Relaxed surfaces of Na4Ni5O10 (P-1)

Miller indices refer to the conventional cell with roughly a = 5.1 Å, b = 6.2 Å, c = 6.8 Å, alpha = 109.8°, beta = 96.4°, gamma = 106.1°. A slab's termination, or an adsorbate's site, needn't be the most stable one. Unless it was free, the lattice is the bulk crystal's, which may come from another functional.

A (2-21) slab (40 Na, 50 Ni and 100 O atoms), relaxed in r2SCAN:
190
Lattice="6.8811 0 0 -2.0018 25.8175 0 0 0 24.0344" pbc="T T F"
Na 0.135 11.202 7.307
Na -0.865 24.111 7.307
Na 3.197 2.858 7.382
Na 2.196 15.767 7.382
O -0.028 6.259 7.492
O 1.137 8.818 7.536
O 2.369 11.342 7.549
O -1.029 19.167 7.492
O 0.136 21.727 7.536
O 1.368 24.25 7.549
O 4.517 1.051 7.592
O 5.614 3.674 7.588
Na 4.556 5.708 7.623
Na 5.73 8.307 7.558
O 3.516 13.96 7.592
O 4.613 16.583 7.588
Na 3.555 18.617 7.623
Na 4.729 21.215 7.558
O 6.73 0.067 7.811
Ni 6.17 1.867 7.769
O 0.979 2.683 7.8
Ni 0.425 4.462 7.787
Ni 1.617 7.022 7.804
Ni 2.839 9.597 7.791
Ni 4.024 12.194 7.762
O 5.73 12.976 7.811
Ni 5.169 14.775 7.769
O -0.021 15.592 7.8
Ni -0.575 17.371 7.787
Ni 0.616 19.931 7.804
Ni 1.838 22.506 7.791
Ni 3.023 25.103 7.762
O 2.206 5.211 7.947
O 4.597 10.355 7.913
O 1.205 18.12 7.947
O 3.596 23.263 7.913
O 3.384 7.76 7.963
O 2.383 20.669 7.963
Na 4.005 1.252 9.849
O 6.305 1.823 9.813
Na 5.21 3.979 9.849
O 0.618 4.376 9.79
O 1.8 6.944 9.83
Na 0.557 8.928 9.779
O 2.833 9.493 9.79
Na 1.89 11.697 9.772
O 4.192 12.132 9.787
Na 3.004 14.16 9.849
O 5.305 14.731 9.813
Na 4.209 16.888 9.849
O -0.383 17.285 9.79
O 0.799 19.852 9.83
Na -0.443 21.837 9.779
O 1.832 22.401 9.79
Na 0.889 24.605 9.772
O 3.191 25.041 9.787
Ni 0.018 0.012 9.883
Ni 1.171 2.585 9.857
O 2.907 3.344 9.901
Ni 2.334 5.144 9.859
O 4.041 5.941 9.935
Ni 3.5 7.75 9.869
O 5.192 8.537 9.872
Ni 4.695 10.335 9.851
Ni -0.983 12.92 9.883
Ni 0.17 15.493 9.857
O 1.906 16.252 9.901
Ni 1.333 18.053 9.859
O 3.04 18.85 9.935
Ni 2.499 20.659 9.869
O 4.191 21.445 9.872
Ni 3.694 23.244 9.851
O -0.32 11.167 10.074
O -1.321 24.076 10.074
O 1.744 0.802 10.153
O 0.743 13.711 10.153
O 2.391 5.063 11.743
O 1.39 17.972 11.743
O 3.616 7.824 11.785
O 4.859 10.29 11.81
O 2.615 20.733 11.785
O 3.858 23.199 11.81
O 1.259 2.541 12.004
Ni 2.989 3.307 12.049
Na 0.15 4.66 12.001
Ni 4.191 5.905 12.017
Na 1.35 7.149 12.034
Ni 5.393 8.502 11.985
O 0.242 9.268 12.03
Na 2.578 9.96 11.984
Ni -0.311 11.073 11.969
O -0.87 12.853 11.982
O 0.258 15.45 12.004
Ni 1.988 16.216 12.049
Na -0.851 17.569 12.001
Ni 3.19 18.813 12.017
Na 0.35 20.058 12.034
Ni 4.392 21.411 11.985
O -0.759 22.177 12.03
Na 1.577 22.868 11.984
Ni -1.312 23.982 11.969
O -1.871 25.762 11.982
Ni 1.811 0.736 12.066
Na 5.803 1.85 12.05
O 1.37 11.864 12.053
Ni 0.81 13.645 12.066
Na 4.802 14.758 12.05
O 0.369 24.773 12.053
O 3.523 1.519 12.224
O 4.765 3.985 12.249
O 2.522 14.428 12.224
O 3.764 16.894 12.249
O 5.99 6.746 12.291
O 4.989 19.655 12.291
O -0.244 11.007 13.881
O -1.245 23.916 13.881
O 1.82 0.642 13.961
O 0.82 13.551 13.961
O 4.34 5.868 14.1
O 5.474 8.466 14.133
O 3.34 18.777 14.1
O 4.473 21.374 14.133
Ni 3.686 1.474 14.184
O 5.548 2.317 14.244
O 3.19 3.273 14.162
Ni 4.881 4.059 14.165
O -0.299 4.866 14.204
Ni 6.048 6.665 14.175
O 0.883 7.433 14.244
Na 3.172 7.83 14.186
Ni 0.329 9.225 14.177
O 2.076 9.987 14.222
Na 4.376 10.557 14.185
Ni 1.482 11.798 14.152
O 3.188 12.586 14.247
Ni 2.685 14.383 14.184
O 4.548 15.225 14.244
O 2.189 16.181 14.162
Ni 3.88 16.968 14.165
O -1.3 17.774 14.204
Ni 5.047 19.574 14.175
O -0.118 20.341 14.244
Na 2.171 20.739 14.186
Ni -0.672 22.133 14.177
O 1.075 22.895 14.222
Na 3.376 23.466 14.185
Ni 0.481 24.706 14.152
O 2.187 25.495 14.247
Na 6.492 0.112 14.263
Na 0.943 2.881 14.256
Na 5.491 13.021 14.263
Na -0.058 15.79 14.256
O 3.784 1.455 16.122
O 4.997 4.049 16.071
O 6.176 6.598 16.087
O 2.783 14.363 16.122
O 3.996 16.958 16.071
O 5.175 19.507 16.087
Ni 5.542 2.212 16.243
Ni -0.116 4.787 16.23
Ni 1.075 7.347 16.247
O 0.521 9.126 16.235
O 1.651 11.742 16.223
Ni 4.541 15.121 16.243
Ni -1.117 17.696 16.23
Ni 0.074 20.256 16.247
O -0.48 22.035 16.235
O 0.65 24.651 16.223
Ni 2.211 9.942 16.266
Ni 3.356 12.523 16.272
Ni 1.21 22.851 16.266
Ni 2.356 25.432 16.272
Na 3.826 6.101 16.411
O 2.768 8.135 16.446
O 3.864 10.758 16.442
Na 2.825 19.01 16.411
O 1.767 21.044 16.446
O 2.863 23.666 16.442
O 6.013 0.467 16.486
O 0.364 2.991 16.498
Na 2.652 3.503 16.476
O 1.528 5.55 16.543
O 5.012 13.376 16.486
O -0.637 15.9 16.498
Na 1.651 16.411 16.476
O 0.527 18.459 16.543
Na 1.365 0.607 16.728
Na 5.184 8.951 16.652
Na 0.364 13.515 16.728
Na 4.183 21.86 16.652

A (120) slab (40 Na, 50 Ni and 100 O atoms), relaxed in r2SCAN:
190
Lattice="6.8391 0 0 2.0095 26.7136 0 0 0 23.6762" pbc="T T F"
Na 6.188 0.202 7.278
O 5.156 7.5 7.324
Na 1.611 10.642 7.346
Na 7.193 13.558 7.278
O 6.161 20.857 7.324
Na 2.616 23.998 7.346
O 0.638 2.138 7.391
O 6.32 4.875 7.439
Na 4.043 5.049 7.381
O 3.906 10.118 7.449
O 1.643 15.495 7.391
O 7.324 18.232 7.439
Na 5.048 18.405 7.381
O 4.911 23.475 7.449
O 2.708 12.805 7.471
O 3.712 26.162 7.471
Ni 6.808 6.669 7.628
Na 2.902 7.885 7.603
O 7.37 8.508 7.63
Ni 5.617 9.275 7.617
Ni 7.813 20.026 7.628
Na 3.907 21.242 7.603
O 8.374 21.865 7.63
Ni 6.622 22.632 7.617
Ni 2.244 1.282 7.689
Ni 1.088 3.961 7.703
Ni 4.383 11.937 7.698
Ni 3.249 14.639 7.689
Ni 2.093 17.318 7.703
Ni 5.388 25.294 7.698
O 1.715 5.793 7.838
O 6.156 11.162 7.79
O 2.719 19.15 7.838
O 7.161 24.519 7.79
O 3.936 0.389 7.852
O 2.798 3.115 7.882
O 4.94 13.746 7.852
O 3.803 16.472 7.882
Na 6.818 1.889 9.567
O 6.946 6.77 9.617
O 5.784 9.411 9.612
Na 7.822 15.245 9.567
O 7.951 20.127 9.617
O 6.789 22.768 9.612
Ni 4.095 0.505 9.715
O 2.374 1.338 9.709
O 1.154 3.873 9.709
Na 5.706 4.668 9.659
Ni 1.767 5.897 9.737
Ni 7.478 8.612 9.717
Na 3.495 9.862 9.745
Ni 6.298 11.224 9.679
O 4.562 11.875 9.683
O 6.841 13.043 9.708
Ni 5.1 13.862 9.715
O 3.378 14.695 9.709
O 2.158 17.23 9.709
Na 6.711 18.025 9.659
Ni 2.772 19.254 9.737
Ni 8.483 21.968 9.717
Na 4.5 23.219 9.745
Ni 7.303 24.58 9.679
O 5.567 25.232 9.683
O 7.846 26.4 9.708
Ni 2.904 3.182 9.77
O 3.422 4.984 9.806
O 1.206 10.469 9.763
Na 2.325 12.519 9.782
Ni 3.909 16.539 9.77
O 4.426 18.341 9.806
O 2.211 23.826 9.763
Na 3.33 25.876 9.782
O 4.672 2.548 9.927
O 5.677 15.905 9.927
O 2.351 7.932 9.971
O 3.356 21.289 9.971
O 4.226 0.629 11.598
O 6.39 11.278 11.59
O 5.23 13.986 11.598
O 7.395 24.635 11.59
O 3.027 3.167 11.656
O 1.76 6.062 11.652
Na 6.311 6.572 11.741
O 4.031 16.524 11.656
O 2.765 19.419 11.652
Na 7.316 19.929 11.741
Ni 4.758 2.457 11.81
Ni 3.565 5.151 11.838
O 0.661 8.671 11.805
Na 5.184 9.233 11.768
Ni 6.898 13.156 11.817
Ni 5.763 15.814 11.81
Ni 4.569 18.508 11.838
O 1.665 22.027 11.805
Na 6.189 22.589 11.768
Ni 7.903 26.513 11.817
Na 1.945 1.07 11.908
O 6.469 1.632 11.872
Na 0.818 3.731 11.935
Ni 2.372 7.846 11.866
Ni 1.236 10.503 11.859
Na 2.95 14.427 11.908
O 7.474 14.989 11.872
Na 1.823 17.088 11.935
Ni 3.376 21.203 11.866
Ni 2.241 23.86 11.859
O 5.369 4.241 12.024
O 4.103 7.136 12.02
O 6.374 17.597 12.024
O 5.108 20.492 12.02
O 2.904 9.673 12.078
O 1.744 12.382 12.086
O 3.909 23.03 12.078
O 2.749 25.739 12.086
O 4.779 2.37 13.705
O 2.458 7.754 13.749
O 5.783 15.727 13.705
O 3.462 21.111 13.749
Na 3.634 0.441 13.931
Ni 5.362 4.406 13.939
O 3.708 5.318 13.87
Ni 4.226 7.12 13.906
Na 5.809 11.141 13.894
O 6.928 13.19 13.914
Na 4.639 13.797 13.931
Ni 6.367 17.762 13.939
O 4.713 18.675 13.87
Ni 5.23 20.477 13.906
Na 6.813 24.498 13.894
O 7.933 26.547 13.914
Ni 6.49 1.691 13.96
Na 1.423 5.635 14.017
O 5.976 6.429 13.967
O 4.756 8.964 13.968
Ni 3.034 9.797 13.962
O 1.293 10.616 13.969
O 3.572 11.784 13.994
Ni 1.836 12.436 13.997
Ni 7.495 15.048 13.96
Na 2.428 18.991 14.017
O 6.981 19.786 13.967
O 5.761 22.321 13.968
Ni 4.039 23.154 13.962
O 2.298 23.973 13.969
O 4.576 25.141 13.994
Ni 2.841 25.793 13.997
O 1.345 0.891 14.064
O 7.023 3.532 14.059
Na 7.151 8.414 14.11
O 2.35 14.248 14.064
O 8.027 16.889 14.059
Na 8.156 21.771 14.11
O 5.415 4.51 15.838
O 4.331 7.188 15.794
O 3.194 9.914 15.824
O 6.42 17.867 15.838
O 5.336 20.544 15.794
O 4.199 23.27 15.824
O 1.978 12.497 15.886
O 2.983 25.854 15.886
O 6.599 1.794 16.046
Ni 0.322 3.634 16.049
Ni 6.041 6.341 15.974
Ni 4.885 9.021 15.987
Ni 3.751 11.723 15.978
O 7.604 15.151 16.046
Ni 1.326 16.991 16.049
Ni 7.046 19.698 15.974
Ni 5.89 22.378 15.987
Ni 4.756 25.079 15.978
Ni 1.512 1.028 16.059
Na 4.228 2.417 16.073
Ni 2.517 14.385 16.059
Na 5.232 15.774 16.073
O 3.224 0.185 16.227
O 0.81 5.427 16.237
O 5.427 10.854 16.205
O 4.228 13.542 16.227
O 1.815 18.784 16.237
O 6.431 24.211 16.205
Na 3.086 5.254 16.295
O 6.492 8.164 16.286
Na 6.523 13.018 16.331
Na 4.091 18.611 16.295
O 7.496 21.521 16.286
Na 7.528 26.375 16.331
O 1.973 2.803 16.352
Na 0.941 10.101 16.398
O 2.978 16.159 16.352
Na 1.946 23.458 16.398

A (10-3) slab (40 Na, 50 Ni and 100 O atoms), relaxed in r2SCAN:
190
Lattice="12.502 0 0 0.3788 14.6583 0 0 0 23.6656" pbc="T T F"
Na 3.165 2.721 7.321
Na 9.416 2.721 7.321
O 5.183 4.447 7.334
O 11.434 4.447 7.334
Na 3.437 12.043 7.32
Na 9.688 12.043 7.32
O 5.124 1.555 7.385
O 11.375 1.555 7.385
Na 3.288 8.845 7.412
Na 9.539 8.845 7.412
O 5.393 13.257 7.416
O 11.644 13.257 7.416
O 5.163 7.353 7.471
O 11.414 7.353 7.471
O 5.202 10.305 7.452
O 11.453 10.305 7.452
Ni 6.211 0.046 7.677
Ni 12.462 0.046 7.677
Ni 6.287 2.975 7.698
Ni 12.538 2.975 7.698
Na 3.332 5.762 7.666
Na 9.583 5.762 7.666
Ni 6.34 5.874 7.684
Ni 12.591 5.874 7.684
Ni 6.364 8.816 7.706
Ni 12.615 8.816 7.706
Ni 6.46 11.758 7.687
Ni 12.711 11.758 7.687
O 1.39 7.332 7.846
O 7.641 7.332 7.846
O 1.4 10.236 7.824
O 7.651 10.236 7.824
O 1.245 1.489 7.904
O 7.496 1.489 7.904
O 1.345 4.4 7.869
O 7.596 4.4 7.869
O 1.503 13.178 7.878
O 7.754 13.178 7.878
Na 4.411 1.591 9.618
Na 10.662 1.591 9.618
Na 4.722 13.327 9.618
Na 10.973 13.327 9.618
O 0.026 0.089 9.693
O 6.277 0.089 9.693
O 6.311 2.864 9.668
O 12.562 2.864 9.668
O 0.284 5.933 9.671
O 6.535 5.933 9.671
O 6.456 8.699 9.682
O 12.707 8.699 9.682
Ni 1.533 10.291 9.732
Ni 7.784 10.291 9.732
O 6.531 11.694 9.674
O 12.782 11.694 9.674
Ni 1.297 1.499 9.788
Ni 7.548 1.499 9.788
Ni 1.419 4.44 9.764
Ni 7.67 4.44 9.764
Na 4.648 7.335 9.8
Na 10.899 7.335 9.8
Ni 1.497 7.367 9.754
Ni 7.748 7.367 9.754
O 2.747 8.807 9.774
O 8.998 8.807 9.774
Na 4.708 10.219 9.791
Na 10.959 10.219 9.791
Ni 1.623 13.213 9.752
Ni 7.874 13.213 9.752
O 2.566 2.92 9.913
O 8.817 2.92 9.913
O 2.987 11.828 9.907
O 9.238 11.828 9.907
O 2.592 0.134 9.982
O 8.843 0.134 9.982
O 2.811 6.015 9.955
O 9.062 6.015 9.955
O 1.538 7.325 11.628
O 7.789 7.325 11.628
O 1.674 10.45 11.609
O 7.925 10.45 11.609
O 1.673 13.175 11.609
O 7.924 13.175 11.609
O 1.328 1.487 11.68
O 7.579 1.487 11.68
O 1.502 4.511 11.671
O 7.753 4.511 11.671
Ni 2.622 0.095 11.845
Ni 8.873 0.095 11.845
Ni 2.718 3.007 11.82
Ni 8.969 3.007 11.82
Na 5.778 3.108 11.762
Na 12.029 3.108 11.762
Na 5.891 6.012 11.807
Na 12.142 6.012 11.807
Ni 2.859 8.88 11.833
Ni 9.11 8.88 11.833
Ni 2.933 11.81 11.81
Ni 9.184 11.81 11.81
Ni 2.786 5.95 11.856
Ni 9.037 5.95 11.856
Na 6.078 11.748 11.859
Na 12.329 11.748 11.859
Na 6.192 14.652 11.904
Na 12.443 14.652 11.904
O 4.012 1.616 11.986
O 10.263 1.616 11.986
O 4.181 10.435 12.038
O 10.432 10.435 12.038
O 4.217 13.249 11.995
O 10.468 13.249 11.995
O 4.046 4.586 12.057
O 10.297 4.586 12.057
O 4.044 7.31 12.057
O 10.296 7.31 12.057
O 2.747 2.968 13.684
O 8.998 2.968 13.684
O 2.907 11.746 13.71
O 9.158 11.746 13.71
O 2.774 0.182 13.752
O 9.025 0.182 13.752
O 2.732 5.932 13.758
O 8.983 5.932 13.758
Ni 4.043 1.604 13.878
Ni 10.294 1.604 13.878
Ni 4.096 4.547 13.913
Ni 10.347 4.547 13.913
Na 1.01 7.542 13.875
Ni 4.186 7.469 13.933
Na 7.261 7.542 13.875
Ni 10.437 7.469 13.933
O 2.972 8.953 13.892
O 9.223 8.953 13.892
Na 1.071 10.426 13.866
Ni 4.221 10.394 13.911
Na 7.322 10.426 13.866
Ni 10.472 10.394 13.911
Ni 4.299 13.32 13.902
Ni 10.55 13.32 13.902
O 5.28 0.238 13.997
O 11.531 0.238 13.997
Na 0.929 1.511 14.047
Na 7.18 1.511 14.047
O 5.314 3.013 13.973
O 11.565 3.013 13.973
Na 0.997 4.433 14.048
Na 7.248 4.433 14.048
O 5.439 6.066 13.991
O 11.69 6.066 13.991
O 5.514 9.061 13.984
O 11.765 9.061 13.984
O 5.435 11.827 13.994
O 11.686 11.827 13.994
O 4.095 1.613 15.762
O 10.346 1.613 15.762
O 4.216 4.583 15.788
O 10.467 4.583 15.788
O 4.319 7.524 15.841
O 10.57 7.524 15.841
O 4.329 10.428 15.82
O 10.58 10.428 15.82
O 4.374 13.36 15.797
O 10.625 13.36 15.797
Ni 5.304 0.127 15.967
Ni 11.555 0.127 15.967
Ni 5.379 3.056 15.989
Ni 11.63 3.056 15.989
Ni 5.51 6.002 15.978
Ni 11.761 6.002 15.978
Ni 5.606 8.944 15.96
Ni 11.857 8.944 15.96
Ni 5.63 11.886 15.981
Ni 11.881 11.886 15.981
Na 2.387 11.999 15.999
Na 8.638 11.999 15.999
O 0.326 4.504 16.25
O 6.577 4.504 16.25
O 0.517 7.455 16.214
O 6.768 7.455 16.214
O 0.556 10.408 16.194
O 6.807 10.408 16.194
Na 2.175 0.381 16.345
Na 8.426 0.381 16.345
O 0.216 1.547 16.28
O 6.467 1.547 16.28
Na 2.282 5.717 16.345
Na 8.533 5.717 16.345
Na 2.431 8.916 16.254
Na 8.682 8.916 16.254
O 0.536 13.314 16.331
O 6.787 13.314 16.331
